Relaxed structures from a DFT study of EtSH adsorbed on bare β-Si3N4(0001)

They can include metastable forms and reference structures, such as a clean host or a free molecule. Learned potentials proposed many of the starting structures, and made any amorphous part.

A slab (C2H24N60SSi45), relaxed in r2SCAN+rVV10 with the first 60 atoms held:
132
Lattice="13.1581 0 0 -6.5791 11.3953 0 0 0 28" pbc="T T F"
H 10.907 0.976 5
H 6.859 1.361 5
H 1.971 1.461 5
H 4.328 4.775 5
H 0.28 5.159 5
H 8.55 5.26 5
H -2.251 8.573 5
H 6.859 8.957 5
H 1.971 9.058 5
H 4.546 1.866 5.36
H -0.657 2.727 5.36
H 9.268 3.005 5.359
H -2.033 5.664 5.36
H 5.922 6.525 5.36
H 2.689 6.803 5.359
H 4.546 9.463 5.36
H -0.657 10.323 5.36
H -3.89 10.602 5.359
N 8.772 0 6.197
Si 10.487 0.212 6.197
Si 7.731 1.379 6.197
Si 1.52 2.207 6.197
N -0.203 2.392 6.197
N 4.609 2.426 6.197
N 8.752 2.779 6.197
N 2.193 3.798 6.197
Si 3.908 4.011 6.197
Si 1.152 5.177 6.197
Si 8.099 6.006 6.197
N -1.97 6.225 6.197
N 6.376 6.191 6.197
N 2.173 6.577 6.197
N -4.386 7.597 6.197
Si -2.672 7.809 6.197
Si 7.731 8.975 6.197
Si 1.52 9.804 6.197
N -0.203 9.989 6.197
N 4.609 10.023 6.197
N -4.406 10.375 6.197
N 4.386 0 7.649
N 10.985 1.02 7.649
N 1.97 1.372 7.649
N 6.782 1.406 7.649
Si 5.059 1.591 7.649
Si -1.152 2.42 7.649
Si 9.251 3.586 7.649
N -2.193 3.799 7.649
N 4.406 4.818 7.649
N 0.203 5.205 7.649
N 8.549 5.171 7.649
Si -1.52 5.389 7.649
Si 5.427 6.218 7.649
Si 2.672 7.384 7.649
N 4.386 7.597 7.649
N -2.173 8.617 7.649
N 1.97 8.969 7.649
N 6.782 9.003 7.649
Si 5.059 9.188 7.649
Si -1.152 10.017 7.649
Si -3.908 11.183 7.649
N 8.768 0 9.121
Si 10.496 0.186 9.065
Si 7.745 1.409 9.073
Si 1.492 2.206 9.071
N -0.233 2.356 9.116
N 4.655 2.42 9.114
N 8.74 2.821 9.115
N 2.194 3.8 9.116
Si 3.924 3.984 9.073
Si 1.168 5.203 9.072
Si 8.066 6.009 9.07
N -1.926 6.216 9.112
N 6.341 6.154 9.117
N 2.155 6.623 9.116
N 8.765 7.595 9.117
Si -2.666 7.784 9.069
Si 7.739 9.007 9.103
Si 1.484 9.804 9.072
N -0.235 9.956 9.115
N 4.642 10.014 9.11
N -4.421 10.418 9.112
N 10.888 1.036 10.536
N 6.811 1.333 10.544
N 2.035 1.443 10.536
N 0.238 5.117 10.546
N 8.598 5.236 10.541
N -2.263 8.631 10.535
N 4.384 0 10.588
Si 5.075 1.574 10.634
Si -1.173 2.405 10.636
Si 9.252 3.616 10.637
N -2.188 3.799 10.6
N 4.318 4.829 10.55
Si -1.497 5.384 10.637
Si 5.406 6.206 10.64
Si 2.665 7.412 10.639
N 4.38 7.597 10.6
N 6.806 8.941 10.566
N 2.014 9.04 10.55
Si 5.084 9.173 10.617
Si -1.186 10.001 10.633
Si -3.913 11.187 10.643
Si 7.941 1.478 11.793
Si 1.336 2.345 11.781
Si 3.868 3.765 11.79
Si 1.378 5.262 11.79
Si 7.924 6.178 11.779
Si -2.731 7.574 11.773
Si 1.31 9.955 11.79
Si 3.833 11.378 11.767
N -0.246 2.337 12.045
N 4.647 2.391 12.045
N 8.769 2.823 12.044
N -1.925 6.212 12.033
N 6.341 6.171 12.041
N 2.179 6.623 12.046
Si 7.815 9.098 11.968
N -0.267 9.973 12.046
N 4.615 10.004 12.021
N -4.441 10.444 12.033
N -4.383 7.603 12.246
N 8.749 0.004 12.262
N 2.188 3.791 12.259
H 6.489 11.307 13.504
S 6.452 8.962 13.793
C 6.531 10.698 14.405
H 7.474 8.501 14.552
H -4.493 10.848 14.615
H 5.607 10.833 14.968
C -5.388 10.99 15.222
H 1.16 0.638 15.546
H -5.332 10.367 16.116

A slab (C2H24N60SSi45), relaxed in r2SCAN+rVV10 with the first 60 atoms held:
132
Lattice="13.1581 0 0 -6.5791 11.3953 0 0 0 28" pbc="T T F"
H 10.907 0.976 5
H 6.859 1.361 5
H 1.971 1.461 5
H 4.328 4.775 5
H 0.28 5.159 5
H 8.55 5.26 5
H -2.251 8.573 5
H 6.859 8.957 5
H 1.971 9.058 5
H 4.546 1.866 5.36
H -0.657 2.727 5.36
H 9.268 3.005 5.359
H -2.033 5.664 5.36
H 5.922 6.525 5.36
H 2.689 6.803 5.359
H 4.546 9.463 5.36
H -0.657 10.323 5.36
H -3.89 10.602 5.359
N 8.772 0 6.197
Si 10.487 0.212 6.197
Si 7.731 1.379 6.197
Si 1.52 2.207 6.197
N -0.203 2.392 6.197
N 4.609 2.426 6.197
N 8.752 2.779 6.197
N 2.193 3.798 6.197
Si 3.908 4.011 6.197
Si 1.152 5.177 6.197
Si 8.099 6.006 6.197
N -1.97 6.225 6.197
N 6.376 6.191 6.197
N 2.173 6.577 6.197
N -4.386 7.597 6.197
Si -2.672 7.809 6.197
Si 7.731 8.975 6.197
Si 1.52 9.804 6.197
N -0.203 9.989 6.197
N 4.609 10.023 6.197
N -4.406 10.375 6.197
N 4.386 0 7.649
N 10.985 1.02 7.649
N 1.97 1.372 7.649
N 6.782 1.406 7.649
Si 5.059 1.591 7.649
Si -1.152 2.42 7.649
Si 9.251 3.586 7.649
N -2.193 3.799 7.649
N 4.406 4.818 7.649
N 0.203 5.205 7.649
N 8.549 5.171 7.649
Si -1.52 5.389 7.649
Si 5.427 6.218 7.649
Si 2.672 7.384 7.649
N 4.386 7.597 7.649
N -2.173 8.617 7.649
N 1.97 8.969 7.649
N 6.782 9.003 7.649
Si 5.059 9.188 7.649
Si -1.152 10.017 7.649
Si -3.908 11.183 7.649
N 8.769 0 9.122
Si 10.497 0.187 9.067
Si 7.747 1.409 9.072
Si 1.49 2.203 9.074
N -0.234 2.357 9.115
N 4.656 2.421 9.112
N 8.741 2.822 9.116
N 2.19 3.798 9.117
Si 3.919 3.982 9.069
Si 1.165 5.203 9.073
Si 8.068 6.01 9.07
N -1.927 6.218 9.111
N 6.342 6.154 9.114
N 2.156 6.622 9.116
N 8.763 7.598 9.12
Si -2.665 7.785 9.071
Si 7.738 9.011 9.106
Si 1.484 9.803 9.071
N -0.233 9.955 9.114
N 4.64 10.014 9.108
N -4.42 10.42 9.112
N 10.896 1.034 10.54
N 6.816 1.336 10.544
N 2.033 1.438 10.541
N 4.312 4.826 10.545
N 8.598 5.241 10.54
N -2.262 8.632 10.536
N 2.012 9.036 10.55
N 4.393 0.004 10.578
Si 5.081 1.576 10.631
Si -1.173 2.411 10.636
Si 9.252 3.621 10.636
N -2.19 3.804 10.596
N 0.237 5.129 10.55
Si -1.501 5.39 10.639
Si 5.406 6.195 10.631
Si 2.664 7.409 10.638
N 4.381 7.591 10.605
N 6.803 8.951 10.575
Si 5.079 9.172 10.613
Si -1.184 10.001 10.632
Si -3.902 11.188 10.643
Si 7.944 1.483 11.794
Si 1.333 2.338 11.79
Si 3.868 3.76 11.785
Si 1.381 5.258 11.792
Si 7.919 6.18 11.779
Si -2.745 7.584 11.777
Si 1.314 9.962 11.787
Si 3.84 11.383 11.776
N -0.248 2.362 12.042
N 4.656 2.393 12.043
N 8.769 2.829 12.044
N 6.335 6.148 12.031
N -1.943 6.218 12.031
Si 7.816 9.112 11.972
N -0.262 9.978 12.044
N 4.586 9.986 12.018
N -4.398 10.428 12.03
N 2.19 6.617 12.051
N 8.752 0.01 12.264
N 2.192 3.787 12.26
N 8.757 7.608 12.258
H 4.877 7.819 13.341
S 6.549 9.412 13.845
C 5.381 8.056 14.273
H 5.972 7.192 14.569
H 7.572 9.022 14.643
H 3.865 9.412 14.985
C 4.419 8.541 15.336
H 3.701 7.746 15.545
H 4.924 8.8 16.268

A slab (C2H24N60SSi45), relaxed in r2SCAN+rVV10 with the first 60 atoms held:
132
Lattice="13.1581 0 0 -6.5791 11.3953 0 0 0 28" pbc="T T F"
H 10.907 0.976 5
H 6.859 1.361 5
H 1.971 1.461 5
H 4.328 4.775 5
H 0.28 5.159 5
H 8.55 5.26 5
H -2.251 8.573 5
H 6.859 8.957 5
H 1.971 9.058 5
H 4.546 1.866 5.36
H -0.657 2.727 5.36
H 9.268 3.005 5.359
H -2.033 5.664 5.36
H 5.922 6.525 5.36
H 2.689 6.803 5.359
H 4.546 9.463 5.36
H -0.657 10.323 5.36
H -3.89 10.602 5.359
N 8.772 0 6.197
Si 10.487 0.212 6.197
Si 7.731 1.379 6.197
Si 1.52 2.207 6.197
N -0.203 2.392 6.197
N 4.609 2.426 6.197
N 8.752 2.779 6.197
N 2.193 3.798 6.197
Si 3.908 4.011 6.197
Si 1.152 5.177 6.197
Si 8.099 6.006 6.197
N -1.97 6.225 6.197
N 6.376 6.191 6.197
N 2.173 6.577 6.197
N -4.386 7.597 6.197
Si -2.672 7.809 6.197
Si 7.731 8.975 6.197
Si 1.52 9.804 6.197
N -0.203 9.989 6.197
N 4.609 10.023 6.197
N -4.406 10.375 6.197
N 4.386 0 7.649
N 10.985 1.02 7.649
N 1.97 1.372 7.649
N 6.782 1.406 7.649
Si 5.059 1.591 7.649
Si -1.152 2.42 7.649
Si 9.251 3.586 7.649
N -2.193 3.799 7.649
N 4.406 4.818 7.649
N 0.203 5.205 7.649
N 8.549 5.171 7.649
Si -1.52 5.389 7.649
Si 5.427 6.218 7.649
Si 2.672 7.384 7.649
N 4.386 7.597 7.649
N -2.173 8.617 7.649
N 1.97 8.969 7.649
N 6.782 9.003 7.649
Si 5.059 9.188 7.649
Si -1.152 10.017 7.649
Si -3.908 11.183 7.649
Si 10.505 0.189 9.074
Si 7.749 1.403 9.069
Si 1.485 2.196 9.106
N -0.235 2.358 9.112
N 4.657 2.416 9.114
N 8.733 2.822 9.112
N 2.196 3.79 9.12
Si 3.919 3.982 9.07
Si 1.169 5.195 9.071
Si 8.064 6.005 9.072
N -1.925 6.216 9.113
N 6.343 6.159 9.116
N 2.158 6.618 9.111
N -4.385 7.595 9.122
Si -2.653 7.779 9.071
Si 7.748 8.998 9.067
Si 1.49 9.803 9.073
N -0.233 9.951 9.116
N 4.655 10.014 9.115
N -4.413 10.408 9.109
N 2.194 11.393 9.117
N 10.896 1.041 10.541
N 6.822 1.322 10.545
N 4.32 4.827 10.54
N 0.234 5.12 10.535
N 8.593 5.236 10.544
N -2.253 8.62 10.549
N 6.815 8.921 10.541
N 2.004 1.416 10.576
Si 5.09 1.583 10.631
Si -1.16 2.423 10.642
Si 9.252 3.613 10.631
N 10.958 3.803 10.578
Si -1.491 5.37 10.632
Si 5.396 6.202 10.636
Si 2.662 7.401 10.639
N 4.38 7.597 10.597
N 2.018 9.037 10.55
Si 5.078 9.174 10.636
Si -1.17 9.998 10.638
Si -3.903 11.208 10.614
N -2.186 11.394 10.604
Si 7.968 1.47 11.785
Si 3.846 3.768 11.778
Si 1.383 5.227 11.777
Si 7.902 6.139 11.794
Si -2.705 7.553 11.787
Si -5.198 9.03 11.777
Si 1.335 9.963 11.792
Si 3.887 11.381 11.79
Si 1.357 2.214 11.971
N -0.254 2.374 12.03
N 4.665 2.412 12.031
N 8.758 2.836 12.043
N -1.931 6.179 12.044
N 6.323 6.179 12.044
N 2.165 6.604 12.031
N 4.657 10 12.042
N -4.36 10.374 12.02
N -0.247 9.983 12.051
N 8.782 0.004 12.26
N 2.191 3.781 12.258
N 8.774 7.575 12.264
H 3.913 0.223 13.431
S 1.721 0.973 13.847
C 3.476 0.689 14.31
H 3.947 1.659 14.451
H 1.512 2.052 14.639
H -3.522 10.226 15.329
C -3.043 11.186 15.527
H -1.996 10.997 15.771
H 3.06 0.242 16.4

A slab (C2H24N60SSi45), relaxed in r2SCAN+rVV10 with the first 60 atoms held:
132
Lattice="13.1581 0 0 -6.5791 11.3953 0 0 0 28" pbc="T T F"
H 10.907 0.976 5
H 6.859 1.361 5
H 1.971 1.461 5
H 4.328 4.775 5
H 0.28 5.159 5
H 8.55 5.26 5
H -2.251 8.573 5
H 6.859 8.957 5
H 1.971 9.058 5
H 4.546 1.866 5.36
H -0.657 2.727 5.36
H 9.268 3.005 5.359
H -2.033 5.664 5.36
H 5.922 6.525 5.36
H 2.689 6.803 5.359
H 4.546 9.463 5.36
H -0.657 10.323 5.36
H -3.89 10.602 5.359
N 8.772 0 6.197
Si 10.487 0.212 6.197
Si 7.731 1.379 6.197
Si 1.52 2.207 6.197
N -0.203 2.392 6.197
N 4.609 2.426 6.197
N 8.752 2.779 6.197
N 2.193 3.798 6.197
Si 3.908 4.011 6.197
Si 1.152 5.177 6.197
Si 8.099 6.006 6.197
N -1.97 6.225 6.197
N 6.376 6.191 6.197
N 2.173 6.577 6.197
N -4.386 7.597 6.197
Si -2.672 7.809 6.197
Si 7.731 8.975 6.197
Si 1.52 9.804 6.197
N -0.203 9.989 6.197
N 4.609 10.023 6.197
N -4.406 10.375 6.197
N 4.386 0 7.649
N 10.985 1.02 7.649
N 1.97 1.372 7.649
N 6.782 1.406 7.649
Si 5.059 1.591 7.649
Si -1.152 2.42 7.649
Si 9.251 3.586 7.649
N -2.193 3.799 7.649
N 4.406 4.818 7.649
N 0.203 5.205 7.649
N 8.549 5.171 7.649
Si -1.52 5.389 7.649
Si 5.427 6.218 7.649
Si 2.672 7.384 7.649
N 4.386 7.597 7.649
N -2.173 8.617 7.649
N 1.97 8.969 7.649
N 6.782 9.003 7.649
Si 5.059 9.188 7.649
Si -1.152 10.017 7.649
Si -3.908 11.183 7.649
Si 10.505 0.189 9.074
Si 7.75 1.403 9.069
Si 1.485 2.196 9.107
N -0.235 2.358 9.112
N 4.657 2.416 9.113
N 8.733 2.822 9.112
N 2.196 3.79 9.121
Si 3.919 3.982 9.069
Si 1.169 5.195 9.071
Si 8.064 6.005 9.072
N -1.925 6.217 9.113
N 6.343 6.159 9.116
N 2.158 6.617 9.111
N -4.385 7.596 9.121
Si -2.653 7.78 9.071
Si 7.748 8.998 9.068
Si 1.49 9.803 9.073
N -0.233 9.951 9.116
N 4.655 10.014 9.116
N -4.413 10.408 9.11
N 2.195 11.393 9.117
N 10.896 1.042 10.541
N 6.823 1.323 10.544
N 4.321 4.825 10.541
N 0.234 5.121 10.535
N 8.592 5.237 10.544
N -2.253 8.621 10.55
N 6.816 8.921 10.541
N 4.393 -0.001 10.603
N 2.003 1.415 10.577
Si 5.091 1.583 10.628
Si -1.161 2.425 10.641
Si 9.251 3.614 10.631
N 10.956 3.804 10.576
Si -1.492 5.371 10.632
Si 5.397 6.202 10.637
Si 2.662 7.4 10.639
N 4.38 7.596 10.597
N 2.019 9.036 10.55
Si 5.078 9.174 10.636
Si -1.169 9.998 10.638
Si -3.904 11.208 10.616
Si 7.968 1.47 11.784
Si 3.844 3.766 11.777
Si 1.383 5.224 11.777
Si 7.902 6.141 11.794
Si -2.706 7.554 11.787
Si -5.197 9.033 11.777
Si 1.337 9.963 11.792
Si 3.889 11.381 11.79
Si 1.355 2.211 11.972
N -0.256 2.379 12.029
N 4.666 2.411 12.03
N 8.758 2.837 12.043
N -1.931 6.18 12.044
N 6.323 6.179 12.045
N 2.167 6.601 12.03
N -0.245 9.985 12.05
N 4.657 10 12.042
N -4.362 10.378 12.023
N 8.783 0.005 12.26
N 2.19 3.778 12.258
N 8.773 7.577 12.263
H 3.996 0.591 13.367
S 1.695 0.966 13.849
C 3.447 0.622 14.304
H 1.536 2.063 14.628
H -3.173 11.015 14.73
H 4.043 2.634 14.794
C 4.015 1.648 15.256
H 5.042 1.369 15.498
H 3.452 1.703 16.19

A slab (C2H24N60SSi45), relaxed in r2SCAN+rVV10 with the first 60 atoms held:
132
Lattice="13.1581 0 0 -6.5791 11.3953 0 0 0 28" pbc="T T F"
H 10.907 0.976 5
H 6.859 1.361 5
H 1.971 1.461 5
H 4.328 4.775 5
H 0.28 5.159 5
H 8.55 5.26 5
H -2.251 8.573 5
H 6.859 8.957 5
H 1.971 9.058 5
H 4.546 1.866 5.36
H -0.657 2.727 5.36
H 9.268 3.005 5.359
H -2.033 5.664 5.36
H 5.922 6.525 5.36
H 2.689 6.803 5.359
H 4.546 9.463 5.36
H -0.657 10.323 5.36
H -3.89 10.602 5.359
N 8.772 0 6.197
Si 10.487 0.212 6.197
Si 7.731 1.379 6.197
Si 1.52 2.207 6.197
N -0.203 2.392 6.197
N 4.609 2.426 6.197
N 8.752 2.779 6.197
N 2.193 3.798 6.197
Si 3.908 4.011 6.197
Si 1.152 5.177 6.197
Si 8.099 6.006 6.197
N -1.97 6.225 6.197
N 6.376 6.191 6.197
N 2.173 6.577 6.197
N -4.386 7.597 6.197
Si -2.672 7.809 6.197
Si 7.731 8.975 6.197
Si 1.52 9.804 6.197
N -0.203 9.989 6.197
N 4.609 10.023 6.197
N -4.406 10.375 6.197
N 4.386 0 7.649
N 10.985 1.02 7.649
N 1.97 1.372 7.649
N 6.782 1.406 7.649
Si 5.059 1.591 7.649
Si -1.152 2.42 7.649
Si 9.251 3.586 7.649
N -2.193 3.799 7.649
N 4.406 4.818 7.649
N 0.203 5.205 7.649
N 8.549 5.171 7.649
Si -1.52 5.389 7.649
Si 5.427 6.218 7.649
Si 2.672 7.384 7.649
N 4.386 7.597 7.649
N -2.173 8.617 7.649
N 1.97 8.969 7.649
N 6.782 9.003 7.649
Si 5.059 9.188 7.649
Si -1.152 10.017 7.649
Si -3.908 11.183 7.649
Si 10.499 0.194 9.072
Si 7.746 1.4 9.071
Si 1.486 2.2 9.125
N -0.232 2.357 9.106
N 4.659 2.409 9.118
N 8.733 2.816 9.108
N 2.205 3.791 9.113
Si 3.926 3.981 9.078
Si 1.176 5.19 9.069
Si 8.063 5.999 9.074
N -1.927 6.213 9.115
N 6.346 6.167 9.115
N 2.161 6.618 9.109
N -4.383 7.594 9.135
Si -2.647 7.775 9.073
Si 7.751 8.991 9.056
Si 1.492 9.805 9.072
N -0.236 9.949 9.117
N 4.656 10.019 9.112
N -4.411 10.401 9.112
N 2.191 11.393 9.109
N 10.887 1.045 10.533
N 6.822 1.31 10.548
N 4.34 4.826 10.549
N 0.241 5.12 10.528
N 8.599 5.216 10.538
N 6.813 8.941 10.527
N 2.032 9.046 10.544
N 1.988 1.42 10.597
Si 5.091 1.59 10.649
Si -1.14 2.411 10.645
Si 9.267 3.591 10.625
N 10.966 3.79 10.569
Si -1.476 5.348 10.625
Si 5.395 6.209 10.633
Si 2.657 7.403 10.638
N 4.381 7.604 10.596
N -2.251 8.612 10.559
Si 5.06 9.186 10.632
Si -1.161 9.992 10.642
Si -3.898 11.259 10.557
N -2.192 11.386 10.628
Si 10.472 0.001 11.794
Si 7.961 1.468 11.794
Si 3.842 3.765 11.793
Si 1.393 5.232 11.773
Si 7.928 6.086 11.81
Si -2.663 7.522 11.788
Si 7.919 8.897 11.768
Si 1.344 9.958 11.795
N -4.405 10.3 11.948
N -0.252 2.334 12.025
N 4.684 2.422 12.039
N 8.754 2.836 12.039
N -1.914 6.142 12.049
N 6.352 6.253 12.031
N 2.144 6.629 12.026
N -0.238 9.961 12.046
N 4.672 10.016 12.04
Si 1.37 2.176 12.112
N 2.193 3.799 12.22
N 8.786 0.004 12.261
N -4.349 7.532 12.285
H -3.947 10.619 12.805
H -6.496 11.327 13.514
S 2.072 1.248 13.92
C 0.55 0.335 14.414
H -0.787 2.01 14.58
H -5.666 10.892 15.016
C -0.432 1.184 15.196
H 11.869 0.575 15.497
H 0.029 1.59 16.098

A slab (C2H24N60SSi45), relaxed in r2SCAN+rVV10 with the first 60 atoms held:
132
Lattice="13.1581 0 0 -6.5791 11.3953 0 0 0 28" pbc="T T F"
H 10.907 0.976 5
H 6.859 1.361 5
H 1.971 1.461 5
H 4.328 4.775 5
H 0.28 5.159 5
H 8.55 5.26 5
H -2.251 8.573 5
H 6.859 8.957 5
H 1.971 9.058 5
H 4.546 1.866 5.36
H -0.657 2.727 5.36
H 9.268 3.005 5.359
H -2.033 5.664 5.36
H 5.922 6.525 5.36
H 2.689 6.803 5.359
H 4.546 9.463 5.36
H -0.657 10.323 5.36
H -3.89 10.602 5.359
N 8.772 0 6.197
Si 10.487 0.212 6.197
Si 7.731 1.379 6.197
Si 1.52 2.207 6.197
N -0.203 2.392 6.197
N 4.609 2.426 6.197
N 8.752 2.779 6.197
N 2.193 3.798 6.197
Si 3.908 4.011 6.197
Si 1.152 5.177 6.197
Si 8.099 6.006 6.197
N -1.97 6.225 6.197
N 6.376 6.191 6.197
N 2.173 6.577 6.197
N -4.386 7.597 6.197
Si -2.672 7.809 6.197
Si 7.731 8.975 6.197
Si 1.52 9.804 6.197
N -0.203 9.989 6.197
N 4.609 10.023 6.197
N -4.406 10.375 6.197
N 4.386 0 7.649
N 10.985 1.02 7.649
N 1.97 1.372 7.649
N 6.782 1.406 7.649
Si 5.059 1.591 7.649
Si -1.152 2.42 7.649
Si 9.251 3.586 7.649
N -2.193 3.799 7.649
N 4.406 4.818 7.649
N 0.203 5.205 7.649
N 8.549 5.171 7.649
Si -1.52 5.389 7.649
Si 5.427 6.218 7.649
Si 2.672 7.384 7.649
N 4.386 7.597 7.649
N -2.173 8.617 7.649
N 1.97 8.969 7.649
N 6.782 9.003 7.649
Si 5.059 9.188 7.649
Si -1.152 10.017 7.649
Si -3.908 11.183 7.649
Si 10.499 0.189 9.074
Si 7.758 1.405 9.082
Si 1.497 2.217 9.069
N -0.227 2.348 9.113
N 4.622 2.419 9.112
N 8.742 2.82 9.108
N 2.193 3.809 9.117
Si 3.919 4.01 9.109
Si 1.167 5.209 9.073
Si 8.069 6.005 9.072
N -1.921 6.216 9.115
N 6.35 6.167 9.107
N 2.162 6.623 9.116
N 8.767 7.601 9.12
Si -2.661 7.776 9.068
Si 7.737 9.003 9.077
Si 1.491 9.802 9.075
N -0.237 9.953 9.114
N 4.655 10.019 9.11
N -4.421 10.418 9.116
N 2.193 11.388 9.116
N 10.878 1.047 10.54
N 6.799 1.326 10.515
N 2.067 1.451 10.54
Si 5.093 1.536 10.529
N 0.243 5.12 10.547
N 8.622 5.24 10.533
N -2.266 8.621 10.54
Si -1.174 2.401 10.636
Si 9.253 3.592 10.641
N -2.187 3.795 10.594
N 4.375 4.803 10.574
Si -1.49 5.368 10.638
Si 5.414 6.217 10.627
Si 2.671 7.411 10.643
N 4.386 7.607 10.591
N 2.002 9.036 10.556
N 6.808 8.95 10.558
Si 5.063 9.196 10.644
Si -1.172 9.977 10.628
Si -3.923 11.202 10.634
N -2.198 11.382 10.622
Si 10.363 0.013 11.783
Si 1.346 2.382 11.761
Si 1.401 5.225 11.784
Si 7.937 6.148 11.784
Si -2.695 7.56 11.79
Si -5.195 9.055 11.794
Si 1.322 9.981 11.793
Si 7.751 1.538 11.943
N -0.231 2.36 12.026
N 4.806 2.466 12.013
N 8.694 2.85 12.016
N -1.919 6.189 12.045
N 6.36 6.226 12.02
N 2.204 6.588 12.033
N -0.264 9.93 12.04
N 4.566 10.027 12.02
N -4.391 10.42 12.05
Si 3.997 4.04 12.077
N 2.231 3.768 12.229
N 8.696 0.044 12.277
N -4.368 7.597 12.262
S 5.871 2.079 13.264
H 4.466 4.729 13.277
H -1.409 11.184 13.421
H 3.063 1.07 13.799
C 5.147 0.639 14.103
C 3.764 0.964 14.627
H 5.865 0.454 14.909
H 3.404 0.13 15.23
H 3.749 1.869 15.236

A slab (C2H24N60SSi45), relaxed in r2SCAN+rVV10 with the first 60 atoms held:
132
Lattice="13.1581 0 0 -6.5791 11.3953 0 0 0 28" pbc="T T F"
H 10.907 0.976 5
H 6.859 1.361 5
H 1.971 1.461 5
H 4.328 4.775 5
H 0.28 5.159 5
H 8.55 5.26 5
H -2.251 8.573 5
H 6.859 8.957 5
H 1.971 9.058 5
H 4.546 1.866 5.36
H -0.657 2.727 5.36
H 9.268 3.005 5.359
H -2.033 5.664 5.36
H 5.922 6.525 5.36
H 2.689 6.803 5.359
H 4.546 9.463 5.36
H -0.657 10.323 5.36
H -3.89 10.602 5.359
N 8.772 0 6.197
Si 10.487 0.212 6.197
Si 7.731 1.379 6.197
Si 1.52 2.207 6.197
N -0.203 2.392 6.197
N 4.609 2.426 6.197
N 8.752 2.779 6.197
N 2.193 3.798 6.197
Si 3.908 4.011 6.197
Si 1.152 5.177 6.197
Si 8.099 6.006 6.197
N -1.97 6.225 6.197
N 6.376 6.191 6.197
N 2.173 6.577 6.197
N -4.386 7.597 6.197
Si -2.672 7.809 6.197
Si 7.731 8.975 6.197
Si 1.52 9.804 6.197
N -0.203 9.989 6.197
N 4.609 10.023 6.197
N -4.406 10.375 6.197
N 4.386 0 7.649
N 10.985 1.02 7.649
N 1.97 1.372 7.649
N 6.782 1.406 7.649
Si 5.059 1.591 7.649
Si -1.152 2.42 7.649
Si 9.251 3.586 7.649
N -2.193 3.799 7.649
N 4.406 4.818 7.649
N 0.203 5.205 7.649
N 8.549 5.171 7.649
Si -1.52 5.389 7.649
Si 5.427 6.218 7.649
Si 2.672 7.384 7.649
N 4.386 7.597 7.649
N -2.173 8.617 7.649
N 1.97 8.969 7.649
N 6.782 9.003 7.649
Si 5.059 9.188 7.649
Si -1.152 10.017 7.649
Si -3.908 11.183 7.649
Si 10.501 0.18 9.067
Si 7.748 1.403 9.071
Si 1.502 2.19 9.126
N -0.228 2.358 9.112
N 4.652 2.415 9.113
N 8.742 2.819 9.114
N 2.196 3.787 9.118
Si 3.921 3.982 9.07
Si 1.171 5.191 9.068
Si 8.064 6.007 9.072
N -1.929 6.213 9.113
N 6.344 6.158 9.113
N 2.154 6.617 9.109
N -4.386 7.595 9.121
Si -2.656 7.782 9.073
Si 7.748 9.003 9.072
Si 1.485 9.803 9.072
N -0.236 9.954 9.115
N 4.656 10.015 9.113
N -4.417 10.415 9.109
N 2.195 11.394 9.116
N 10.906 1.033 10.54
N 6.822 1.324 10.542
N 4.313 4.837 10.533
N 0.235 5.114 10.535
N 8.588 5.229 10.545
N -2.249 8.614 10.549
N 6.811 8.912 10.541
N 2.021 9.042 10.544
N 4.387 0.006 10.588
N 1.953 1.404 10.613
Si 5.086 1.585 10.637
Si -1.188 2.424 10.567
Si 9.241 3.611 10.635
N 10.959 3.805 10.604
Si -1.487 5.386 10.632
Si 5.395 6.204 10.631
Si 2.662 7.409 10.633
N 4.379 7.598 10.587
Si 5.081 9.169 10.633
Si -1.181 10.004 10.639
Si -3.909 11.204 10.634
Si 7.951 1.464 11.793
Si 3.863 3.778 11.781
Si 1.41 5.241 11.756
Si 7.895 6.135 11.798
Si -2.71 7.559 11.795
Si -5.205 9.022 11.787
Si 1.322 9.949 11.792
Si 3.86 11.358 11.776
N -0.212 2.384 11.974
N 4.695 2.434 12.025
N 8.774 2.816 12.044
N -1.928 6.184 12.045
N 6.316 6.173 12.04
N 2.158 6.631 12.029
N -0.255 9.976 12.044
N 4.648 9.993 12.035
N -4.343 10.342 12.01
Si 1.48 2.148 12.12
N 2.201 3.801 12.229
N 8.769 7.561 12.264
N 2.189 11.391 12.255
H -0.695 2.706 12.806
S 1.977 1.151 13.921
H 0.431 3.857 14.456
H 2.855 3.261 14.732
C 2.078 2.579 15.076
C 0.771 3.305 15.336
H -0.016 2.606 15.623
H 2.44 2.112 15.993
H 0.894 4.034 16.141
